Relaxed point defects in ReV2 (P-3m1)

Each is one defect in a periodic cell, named by the atoms that it adds and removes. Nearby atoms may have rearranged, and its site needn't be the most stable one. Unless it was free, the lattice is the bulk crystal's, which may come from another functional.

One interstitial H atom (HRe3V6), relaxed in r2SCAN with the lattice free:
10
Lattice="-2.1203 -3.6722 2.6617 2.1344 -3.67 5.3376 -4.2399 0.0032 5.3284" pbc="T T T"
V -2.105 -1.201 3.494
V -0.006 -2.43 4.443
H -3.14 -1.265 4.896
Re -2.113 -3.675 5.317
V -0.003 -4.889 6.2
V -4.245 -2.425 7.11
Re -0.028 -7.293 7.998
Re -2.135 -3.658 7.978
V -4.197 -4.884 8.92
V -2.151 -6.156 9.755
